Relaxed structures from a DFT study of an O vacancy in amorphous In-Zn oxide (In:Zn = 5:1)

They can include metastable forms and reference structures, such as a clean host or a free molecule. Learned potentials proposed many of the starting structures, and made any amorphous part.

A periodic cell (In60O101Zn12), relaxed in HSE06:
173
Lattice="13.3101 0 0 0 13.3101 0 0 0 13.3101" pbc="T T T"
O 12.539 5.449 0.026
O 1.924 4.728 0.057
O 12.088 12.678 0.115
In 2.6 8.741 0.229
In 12.762 10.571 0.328
O 6.646 0.365 0.528
O 2.87 12.619 0.483
In 5.678 2.269 0.583
In 9.827 2.509 0.556
O 0.317 1.949 0.819
In 7.888 5.123 0.784
Zn 11.111 6.638 0.836
O 8.035 8.828 0.841
In 5.795 8.524 0.906
O 3.477 2.263 1.036
O 9.631 12.047 0.962
In 13.292 3.943 1.198
In 3.588 5.622 1.159
O 1.162 9.998 1.321
In 1.938 0.877 1.446
O 7.706 3.111 1.35
O 4.028 9.498 1.639
In 9.507 10.154 1.719
O 9.444 6.025 1.874
O 6.599 6.323 1.903
In 8.048 13.133 1.928
O 11.238 3.463 1.965
O 2.479 7.295 2.038
In 3.006 11.28 2.061
In 11.362 12.84 2.065
O 9.882 1.075 2.158
O 11.862 10.833 2.323
O 12.004 6.65 2.644
O 7.784 11.244 2.714
O 1.254 12.482 2.695
O 5.412 2.018 2.772
In 8.084 7.635 2.754
O 0.953 4.71 2.878
O 4.16 4.899 2.991
O 6.166 8.702 3.014
In 3.636 2.974 3.233
In 0.79 6.815 3.171
O 9.77 8.752 3.161
In 10.691 5.001 3.328
O 1.892 1.862 3.43
In 0.333 10.433 3.404
O 4.527 11.957 3.442
In 7.367 2.973 3.474
In 3.756 8.357 3.641
O 12.133 0.429 3.79
O 7.536 0.865 3.776
In 10.849 2.09 3.833
In 6.141 5.436 3.814
O 2.377 10.092 3.82
In 6.284 10.588 3.965
In 5.421 0.378 4.115
O 9.309 3.51 4.218
O 13.225 8.536 4.183
In 11.27 7.989 4.34
In 0.814 0.107 4.498
In 0.789 3.426 4.522
O 12.085 3.728 4.61
O 7.724 6.775 4.652
O 4.924 6.834 4.829
O 2.165 6.973 4.829
O 10.753 6.06 5.147
O 9.675 11.768 5.052
O 4.69 9.632 5.184
O 13.132 11.565 5.237
O 2.692 3.748 5.384
In 3.325 11.173 5.381
O 6.369 12.328 5.419
O 4.642 1.798 5.452
O 10.112 1.12 5.58
O 2.547 13.047 5.568
In 8.291 13.307 5.623
Zn 6.33 7.968 5.668
In 11.37 12.64 5.823
O 0.588 1.788 5.922
In 3.598 5.577 5.895
O 7.198 9.739 5.858
O 10.073 8.482 6.037
Zn 9.29 2.982 6.226
In 2.689 1.693 6.335
Zn 11.843 4.842 6.335
In 9.018 6.577 6.32
In 9.15 10.322 6.411
In 1.605 8.02 6.528
O 7.696 1.801 6.733
O 1.989 10.081 6.716
In 5.809 2.671 6.909
Zn 13.245 10.41 6.924
O 5.258 4.623 7.014
O 8.372 4.704 7.125
O 12.95 8.295 7.113
In 6.229 11.058 7.193
O 10.947 3.337 7.279
Zn 12.433 1.915 7.436
O 3.136 6.905 7.396
O 7.225 7.291 7.417
O 11.302 10.749 7.444
O 8.143 12.009 7.484
O 13.3 5.12 7.577
O 4.337 11.811 7.561
O 11.969 0.066 7.654
In 10.963 8.681 8.002
O 10.709 6.518 8.096
O 3.217 1.455 8.259
In 6.574 5.532 8.434
O 9.042 9.488 8.455
In 2.553 10.923 8.546
Zn 7.825 1.335 8.669
In 9.81 4.602 8.689
O 5.851 1.663 8.784
In 12.968 6.772 8.771
O 0.442 10.872 8.938
O 0.255 2.211 9.034
In 4.57 0.003 9.055
Zn 13.036 3.983 9.203
In 7.325 8.408 9.216
In 11.967 12.017 9.221
In 3.498 7.479 9.349
O 1.395 7.899 9.281
O 6.565 10.362 9.25
O 3.792 9.543 9.422
O 8.696 2.843 9.643
In 8.535 11.359 9.562
O 5.646 7.144 9.747
O 8.344 5.633 9.836
In 1.905 1.414 9.887
O 12.004 8.455 9.92
O 2.743 12.542 9.893
O 8.496 0.127 9.957
O 11.161 3.784 10.035
O 5.832 4.427 10.1
Zn 5.034 2.693 10.348
O 13.153 5.486 10.513
O 10.552 10.991 10.474
In 0.616 9.284 10.578
In 10.215 1.85 10.674
O 11.523 0.22 10.756
O 5.504 12.547 10.765
O 3.165 6.092 10.865
In 4.941 10.484 10.93
O 3.267 2.543 10.956
O 8.538 8.564 10.991
In 7.631 3.919 11.131
In 10.592 8.877 11.365
Zn 8.627 6.68 11.491
In 5.101 5.906 11.633
O 1.261 0.607 11.684
In 7.202 0.174 11.783
O 6.421 2.232 11.809
In 11.32 4.838 11.795
O 0.276 10.927 11.76
O 8.232 11.529 11.777
In 1.296 6.041 11.86
In 2.119 12.033 11.931
O 3.115 10.229 12.031
O 10.461 6.829 12.212
In 10.214 12.3 12.205
O 7.108 5.796 12.304
O 1.059 8.031 12.303
O 5.942 9.418 12.337
O 9.265 0.98 12.426
In 12.764 1.062 12.392
O 11.457 2.648 12.406
Zn 7.795 9.773 12.422
O 9.251 4.158 12.571
Zn 3.096 3.271 12.682
O 4.807 4.314 13.186
O 10.903 9.72 13.206
O 4.336 7.211 13.283
